Relaxed surfaces of SiFe2Co3 (P-3m1)

Miller indices refer to the conventional cell with roughly a = 4.0 Å, c = 4.9 Å. A slab's termination, or an adsorbate's site, needn't be the most stable one. Unless it was free, the lattice is the bulk crystal's, which may come from another functional.

A (10-12) slab (18 Co, 12 Fe and 6 Si atoms, net moment 63.6 μB), relaxed in r2SCAN:
36
Lattice="3.978 0 0 0 8.4479 0 0 0 24.1432" pbc="T T F"
Fe 1.989 2.844 7.1
Si 1.989 5.616 7.103
Fe 1.989 8.431 7.055
Co 0 1.421 7.178
Co 0 4.267 7.19
Co 0 6.993 7.167
Fe 0 0.014 9.062
Co 1.989 1.418 9.08
Si 0 2.838 9.076
Co 1.989 4.228 9.113
Fe 0 5.631 9.092
Co 1.989 7.054 9.103
Si 1.989 0.017 11.069
Co 0 1.427 11.066
Fe 1.989 2.816 11.056
Co 0 4.237 11.093
Fe 1.989 5.663 11.098
Co 0 7.062 11.088
Fe 0 0.012 13.045
Co 1.989 1.438 13.05
Fe 0 2.859 13.087
Co 1.989 4.248 13.078
Si 0 5.657 13.074
Co 1.989 7.061 13.056
Co 0 1.447 15.03
Co 0 7.069 15.04
Fe 1.989 0.044 15.051
Si 1.989 2.836 15.067
Co 0 4.257 15.063
Fe 1.989 5.66 15.081
Si 0 0.059 17.04
Co 1.989 1.408 16.953
Fe 0 2.831 17.043
Co 1.989 4.253 16.965
Co 1.989 7.13 16.976
Fe 0 5.691 17.089

A (11-20) slab (18 Co, 12 Fe and 6 Si atoms, net moment 63.5 μB), relaxed in r2SCAN:
36
Lattice="4.888 0 0 0 6.8901 0 0 0 24.0851" pbc="T T F"
Fe 1.603 1.137 7.066
Si 0 3.445 7.082
Co 2.444 3.445 7.146
Fe 3.285 5.753 7.066
Co 4.056 1.168 7.173
Co 0.832 5.722 7.173
Si 0 0 9.049
Co 2.444 0 9.066
Co 0.817 2.293 9.09
Fe 3.275 2.308 9.058
Fe 1.613 4.582 9.058
Co 4.071 4.597 9.09
Fe 1.609 1.149 11.048
Fe 3.279 5.741 11.048
Co 4.074 1.145 11.052
Si 0 3.445 11.052
Co 2.444 3.445 11.067
Co 0.814 5.746 11.052
Si 0 0 13.033
Co 2.444 0 13.019
Co 0.814 2.3 13.033
Fe 3.279 2.296 13.037
Fe 1.609 4.594 13.037
Co 4.074 4.59 13.033
Fe 1.613 1.137 15.027
Co 4.071 1.152 14.995
Si 0 3.445 15.036
Co 2.444 3.445 15.019
Co 0.817 5.738 14.995
Fe 3.275 5.753 15.027
Co 2.444 0 16.939
Co 0.832 2.277 16.912
Co 4.056 4.614 16.912
Si 0 0 17.003
Fe 3.285 2.308 17.019
Fe 1.603 4.582 17.019

A (21-30) slab (24 Co, 16 Fe and 8 Si atoms, net moment 84.1 μB), relaxed in r2SCAN with the first 20 atoms held:
48
Lattice="4.888 0 0 0 10.5249 0 0 0 24.1229" pbc="T T F"
Fe 1.607 5.262 10.108
Co 4.074 5.262 10.108
Co 0.814 3.007 10.542
Fe 3.281 3.007 10.542
Si 0 0.752 10.976
Co 2.444 0.752 10.976
Fe 1.607 9.021 11.41
Co 4.074 9.021 11.41
Co 0.814 6.766 11.844
Fe 3.281 6.766 11.844
Si 0 4.511 12.278
Co 2.444 4.511 12.278
Fe 1.607 2.255 12.713
Co 4.074 2.255 12.713
Co 0.814 0 13.147
Fe 3.281 0 13.147
Si 0 8.27 13.581
Co 2.444 8.27 13.581
Fe 1.607 6.014 14.015
Co 4.074 6.014 14.015
Si 0.062 10.441 7.21
Co 2.503 10.489 7.171
Fe 1.635 8.253 7.512
Co 4.086 8.268 7.639
Fe 3.292 6.005 7.919
Co 0.824 6.014 8.038
Si 0.007 3.766 8.381
Co 2.441 3.763 8.457
Fe 1.562 1.537 8.701
Co 4.051 1.52 8.806
Co 0.847 9.758 9.305
Fe 3.288 9.796 9.253
Si 0.014 7.511 9.68
Co 2.456 7.513 9.685
Co 0.805 3.762 14.415
Fe 3.262 3.781 14.448
Si 4.867 1.518 14.838
Co 2.43 1.516 14.854
Co 4.087 9.785 15.302
Fe 1.643 9.722 15.408
Co 0.835 7.48 15.662
Fe 3.286 7.536 15.76
Co 2.437 5.272 16.112
Si 4.872 5.265 16.177
Co 4.028 3.003 16.511
Fe 1.58 3.029 16.603
Co 0.79 0.836 16.871
Fe 3.183 0.775 16.965

A (31-40) slab (33 Co, 22 Fe and 11 Si atoms, net moment 115.2 μB), relaxed in r2SCAN:
66
Lattice="4.888 0 0 0 14.343 0 0 0 24.3319" pbc="T T F"
Fe 1.714 12.118 7.171
Co 4.108 12.068 7.272
Si 0.066 3.779 7.532
Co 2.506 3.828 7.487
Fe 3.305 9.906 7.728
Co 0.842 9.956 7.835
Fe 1.624 1.629 8.028
Co 4.067 1.67 8.16
Co 2.419 7.727 8.426
Si 4.879 7.751 8.355
Fe 3.242 13.823 8.583
Co 0.801 13.778 8.687
Fe 1.548 5.536 8.865
Co 4.038 5.529 8.96
Co 2.462 11.568 9.344
Si 0.022 11.576 9.366
Fe 3.285 3.33 9.63
Co 0.844 3.296 9.687
Fe 1.617 9.363 9.954
Co 4.074 9.383 9.981
Co 2.428 1.112 10.264
Si 4.873 1.094 10.256
Fe 3.26 7.162 10.54
Co 0.794 7.168 10.58
Fe 1.615 13.243 10.893
Co 4.074 13.237 10.908
Co 2.421 4.973 11.197
Si 4.864 4.971 11.18
Co 0.828 11.042 11.556
Fe 3.29 11.035 11.558
Fe 1.618 2.758 11.867
Co 4.079 2.759 11.86
Si 0 8.826 12.166
Co 2.444 8.826 12.166
Co 0.809 0.551 12.472
Fe 3.27 0.552 12.464
Fe 1.598 6.618 12.774
Co 4.06 6.611 12.776
Co 2.467 12.68 13.135
Si 0.024 12.682 13.152
Co 0.814 4.416 13.424
Fe 3.273 4.41 13.439
Fe 1.628 10.491 13.792
Co 4.094 10.485 13.752
Si 0.015 2.216 14.076
Co 2.46 2.198 14.068
Co 0.814 8.27 14.351
Fe 3.271 8.29 14.378
Co 4.044 0.014 14.645
Fe 1.603 14.323 14.702
Co 2.426 6.085 14.988
Si 4.866 6.077 14.966
Co 0.85 12.124 15.372
Fe 3.34 12.117 15.467
Co 4.087 3.874 15.645
Fe 1.646 3.829 15.749
Co 2.469 9.925 15.906
Si 0.009 9.902 15.977
Co 0.821 1.64 16.172
Fe 3.264 1.681 16.304
Co 4.046 7.697 16.496
Fe 1.583 7.747 16.604
Co 2.382 13.824 16.845
Si 4.822 13.874 16.8
Co 0.78 5.585 17.06
Fe 3.174 5.535 17.16

A (21-30) slab (24 Co, 16 Fe and 8 Si atoms, net moment 85 μB), relaxed in r2SCAN:
48
Lattice="4.888 0 0 0 10.5249 0 0 0 24.1229" pbc="T T F"
Fe 3.397 9.728 7.175
Co 0.926 9.66 7.255
Si 0.003 7.475 7.528
Co 2.452 7.55 7.615
Fe 1.603 5.273 7.925
Co 4.037 5.293 8.035
Fe 3.25 3.011 8.318
Co 0.811 3.039 8.444
Si 4.873 0.801 8.722
Co 2.422 0.732 8.791
Fe 1.634 8.998 9.311
Co 4.097 9.022 9.302
Co 0.825 6.759 9.729
Fe 3.286 6.769 9.696
Co 2.434 4.51 10.101
Si 4.876 4.516 10.097
Fe 1.585 2.253 10.506
Co 4.042 2.26 10.515
Co 0.796 0.008 10.98
Fe 3.27 0.011 10.967
Si 0.023 8.261 11.45
Co 2.467 8.266 11.454
Fe 1.62 6.015 11.867
Co 4.081 6.01 11.866
Co 0.807 3.764 12.257
Fe 3.268 3.758 12.256
Co 2.421 1.507 12.669
Si 4.865 1.513 12.673
Co 4.092 9.765 13.143
Fe 1.618 9.762 13.156
Co 0.846 7.513 13.608
Fe 3.303 7.52 13.617
Si 0.012 5.257 14.026
Co 2.454 5.263 14.022
Fe 1.602 3.004 14.427
Co 4.063 3.014 14.394
Co 0.791 0.751 14.821
Fe 3.254 0.775 14.812
Co 2.466 9.041 15.332
Si 0.015 8.972 15.401
Co 4.077 6.734 15.679
Fe 1.638 6.762 15.805
Co 0.851 4.48 16.088
Fe 3.285 4.501 16.198
Co 2.436 2.223 16.508
Si 4.885 2.298 16.595
Fe 1.491 0.045 16.948
Co 3.962 0.113 16.867

A (22-41) slab (33 Co, 22 Fe and 11 Si atoms, net moment 116.5 μB), relaxed in r2SCAN with the first 26 atoms held:
66
Lattice="6.8901 0 0 3.4451 9.9763 0 0 0 24.7018" pbc="T T F"
Co 4.593 0.004 10.318
Fe 2.297 0.782 10.476
Co 6.89 1.602 10.643
Fe 4.593 2.422 10.81
Co 2.297 3.199 10.968
Si 6.89 3.997 11.13
Co 4.593 4.794 11.293
Fe 2.297 5.571 11.451
Co 6.89 6.392 11.618
Fe 4.593 7.212 11.785
Co 9.187 7.989 11.943
Si 6.89 8.787 12.105
Co 4.593 9.584 12.267
Fe 5.742 0.385 12.425
Co 3.445 1.205 12.592
Fe 1.148 2.025 12.759
Co 5.742 2.803 12.917
Si 3.445 3.6 13.079
Co 8.039 4.398 13.242
Fe 5.742 5.175 13.4
Co 3.445 5.995 13.567
Fe 8.039 6.815 13.734
Co 5.742 7.593 13.892
Si 3.445 8.39 14.054
Co 8.039 9.187 14.216
Fe 5.742 9.965 14.374
Co 2.285 4.062 7.201
Si 6.958 4.857 7.381
Co 4.622 5.516 7.512
Fe 2.307 6.381 7.585
Co 6.901 7.197 7.813
Fe 4.588 7.988 7.881
Co 9.182 8.753 8.142
Si 6.897 9.578 8.222
Co 1.155 0.391 8.465
Fe 5.751 1.17 8.512
Co 3.406 1.985 8.73
Fe 1.114 2.789 8.799
Co 5.753 3.596 9.047
Si 3.47 4.341 9.173
Co 8.063 5.207 9.42
Fe 5.752 5.972 9.505
Co 3.456 6.784 9.68
Fe 8.036 7.609 9.841
Co 5.74 8.376 10.02
Si 3.448 9.18 10.149
Co 6.877 0.81 14.539
Fe 4.573 1.623 14.708
Co 2.278 2.402 14.833
Si 6.879 3.197 15.019
Co 4.581 4.007 15.153
Fe 2.304 4.787 15.318
Co 6.877 5.602 15.494
Fe 4.613 6.447 15.804
Co 9.174 7.193 15.835
Si 6.873 8.027 16.021
Co 4.599 8.839 16.066
Co 3.417 0.443 16.419
Fe 9.191 9.564 16.351
Fe 1.116 1.24 16.675
Co 5.708 2.007 16.714
Si 3.409 2.766 16.956
Co 8.009 3.669 17.033
Fe 5.703 4.36 17.237
Co 3.37 5.1 17.321
Fe 7.965 6.007 17.503

A (20-23) slab (27 Co, 18 Fe and 9 Si atoms, net moment 95.5 μB), relaxed in r2SCAN with the first 20 atoms held:
54
Lattice="3.978 0 0 1.989 14.2263 0 0 0 24.6122" pbc="T T F"
Fe 1.989 6.448 10.44
Co 3.978 5.038 10.621
Fe 1.989 3.629 10.802
Co 3.978 2.25 11.015
Si 1.989 0.856 11.213
Co 1.989 13.689 11.411
Fe 3.978 12.31 11.624
Co 1.989 10.9 11.805
Fe 3.978 9.491 11.986
Co 1.989 8.111 12.199
Si 3.978 6.718 12.397
Co 1.989 5.324 12.595
Fe 3.978 3.945 12.807
Co 1.989 2.536 12.988
Fe 3.978 1.126 13.169
Co 3.978 13.973 13.382
Si 1.989 12.58 13.58
Co 3.978 11.186 13.778
Fe 1.989 9.807 13.991
Co 3.978 8.397 14.172
Co 3.978 1.644 7.192
Fe 1.989 0.153 7.313
Co 1.989 13.036 7.561
Si 3.978 11.663 7.677
Co 1.989 10.358 7.967
Fe 3.978 8.953 8.067
Fe 3.978 6.177 8.413
Co 1.989 7.578 8.371
Co 1.989 4.735 8.708
Si 3.978 3.373 8.88
Co 1.989 1.961 9.015
Fe 3.978 0.577 9.227
Co 3.978 13.394 9.47
Fe 1.989 11.983 9.653
Co 3.978 10.603 9.866
Si 1.989 9.232 10.038
Co 3.978 7.828 10.24
Fe 1.989 7.005 14.388
Co 3.978 5.617 14.565
Si 1.989 4.215 14.759
Co 3.978 2.835 14.92
Fe 1.989 1.441 15.124
Co 3.978 0.033 15.323
Co 1.989 11.48 15.726
Fe 3.978 12.8 15.68
Si 3.978 10.11 15.941
Co 1.989 8.73 16.078
Co 1.989 5.872 16.448
Fe 3.978 7.307 16.379
Fe 3.978 4.477 16.727
Co 1.989 3.076 16.815
Si 3.978 1.786 17.107
Co 1.989 0.435 17.201
Fe 1.989 13.301 17.449

A (12-31) slab (27 Co, 18 Fe and 9 Si atoms, net moment 96.2 μB), relaxed in r2SCAN with the first 24 atoms held:
54
Lattice="6.3022 0 0 -0.0247 8.4478 0 0 0 24.841" pbc="T T F"
Co 3.142 1.412 10.222
Co 3.135 4.226 10.221
Co 3.126 7.043 10.221
Fe 1.265 2.807 10.845
Si 1.255 0.004 10.85
Fe 1.222 5.648 10.856
Co 5.662 1.412 11.48
Co 5.653 4.229 11.48
Co 5.646 7.044 11.479
Fe 3.757 0.018 12.114
Si 3.766 2.821 12.109
Fe 3.776 5.624 12.103
Co 1.88 1.413 12.738
Co 1.871 4.229 12.738
Co 1.862 7.046 12.738
Fe 6.268 2.835 13.373
Si 6.277 5.638 13.367
Fe -0.016 8.441 13.361
Co 4.398 1.415 13.996
Co 4.391 4.23 13.996
Co 4.382 7.047 13.996
Si 2.511 0.007 14.625
Fe 2.52 2.81 14.619
Fe 2.477 5.652 14.631
Fe 0.007 2.781 7.13
Fe 6.245 5.702 7.148
Si 6.182 8.437 7.22
Co 4.44 1.429 7.8
Co 4.503 4.221 7.803
Co 4.396 7.043 7.831
Fe 2.472 0.003 8.217
Si 2.562 2.834 8.318
Fe 2.539 5.59 8.28
Co 0.641 4.22 8.939
Co 0.65 1.422 8.986
Co 0.631 7.032 8.99
Fe 5.047 0.001 9.603
Fe 5.024 2.824 9.614
Si 5.029 5.635 9.614
Co 0.609 1.415 15.226
Co 0.604 4.223 15.199
Co 0.599 7.059 15.202
Fe 4.974 0.007 15.939
Si 4.975 2.834 15.897
Fe 5.021 5.642 15.888
Co 3.106 1.41 16.443
Co 3.129 4.26 16.473
Co 3.1 7.023 16.478
Fe 1.214 0.015 17.107
Fe 1.2 2.825 17.103
Si 1.22 5.638 17.064
Co 5.642 1.433 17.63
Co 5.683 4.271 17.613
Co 5.668 6.991 17.659

A (11-23) slab (27 Co, 18 Fe and 9 Si atoms, net moment 96.5 μB), relaxed in r2SCAN with the first 24 atoms held:
54
Lattice="6.8901 0 0 3.4451 7.7135 0 0 0 24.8717" pbc="T T F"
Si 3.445 1.559 10.222
Fe 2.297 4.116 10.204
Fe 8.039 6.715 10.239
Co 1.148 2.074 10.851
Co 6.89 4.646 10.852
Co 5.742 7.218 10.853
Si 6.89 0.02 11.482
Fe 5.742 2.577 11.465
Fe 4.593 5.177 11.5
Co 4.593 0.536 12.112
Co 3.445 3.108 12.112
Co 9.187 5.679 12.113
Fe 2.297 1.038 12.725
Si 6.89 6.195 12.743
Fe 8.039 3.638 12.76
Co 6.89 1.569 13.373
Co 5.742 4.141 13.374
Co 4.593 6.711 13.372
Fe 4.593 2.099 14.02
Si 3.445 4.656 14.003
Fe 9.187 7.213 13.986
Co 3.445 0.03 14.633
Co 2.297 2.602 14.634
Co 8.039 5.172 14.633
Co 6.871 1.574 7.216
Co 5.685 4.13 7.209
Co 4.603 6.641 7.182
Fe 9.213 7.214 7.712
Fe 4.62 2.077 7.757
Si 3.461 4.646 7.788
Co 3.461 0.019 8.382
Co 2.294 2.606 8.388
Co 8.056 5.121 8.364
Fe 1.185 0.545 8.915
Fe 5.771 5.666 8.931
Si 6.907 3.117 8.954
Co 5.743 1.043 9.617
Co 4.597 3.607 9.643
Co 3.445 6.195 9.636
Fe 1.138 0.556 15.248
Si 6.886 3.11 15.238
Fe 5.757 5.68 15.257
Co 5.715 1.062 15.865
Co 4.569 3.625 15.926
Co 3.433 6.187 15.866
Si 3.408 1.58 16.521
Fe 2.265 4.133 16.553
Fe 8.072 6.735 16.674
Co 1.098 2.07 17.048
Co 6.834 4.627 17.062
Co 5.718 7.256 17.056
Si 0.061 0.057 17.658
Fe 5.757 2.566 17.71
Fe 4.603 5.268 17.726

A (21-32) slab (27 Co, 18 Fe and 9 Si atoms, net moment 96.3 μB), relaxed in r2SCAN:
54
Lattice="6.3022 0 0 -1.2802 9.2495 0 0 0 23.3546" pbc="T T F"
Fe 3.848 8.239 7.139
Co 0.708 0.602 7.223
Si 2.562 2.099 7.222
Co 4.402 3.579 7.214
Fe 0.003 5.21 7.17
Co 1.888 6.715 7.259
Fe 2.492 4.598 8.134
Fe 5.008 1.523 8.159
Co 0.586 3.093 8.227
Co 4.378 6.158 8.23
Si -0.028 7.728 8.177
Co 1.889 9.237 8.237
Fe 1.273 1.029 9.392
Co 3.149 2.571 9.448
Si 5.004 4.103 9.39
Co 0.594 5.663 9.393
Fe 2.482 7.201 9.409
Co 4.392 8.73 9.381
Si 3.762 0.51 10.515
Co 5.648 2.054 10.528
Fe 1.22 3.611 10.518
Co 3.119 5.138 10.528
Fe 5.027 6.675 10.519
Co 0.593 8.224 10.537
Fe 6.263 0.021 11.672
Co 1.871 1.551 11.677
Fe 3.781 3.081 11.683
Co 5.643 4.628 11.663
Si 1.231 6.175 11.677
Co 3.12 7.723 11.691
Co 4.396 1.047 12.827
Si -0.02 2.591 12.84
Co 1.869 4.127 12.817
Fe 3.737 5.675 12.835
Co -0.657 7.213 12.827
Fe 1.241 8.74 12.836
Co 0.593 0.53 13.907
Fe -0.02 5.149 13.945
Fe 2.469 2.072 13.963
Co 4.372 3.621 13.974
Co 1.868 6.688 13.961
Si 3.76 8.248 13.965
Co 3.156 0.008 15.128
Co 0.572 3.114 15.118
Co 4.386 6.193 15.125
Fe 5.036 1.578 15.195
Si 2.489 4.623 15.178
Fe -0.031 7.753 15.22
Si 1.18 1.002 16.133
Co 3.034 2.499 16.132
Co 0.574 5.635 16.095
Co 4.361 8.771 16.14
Fe 4.916 4.112 16.216
Fe 2.459 7.14 16.184
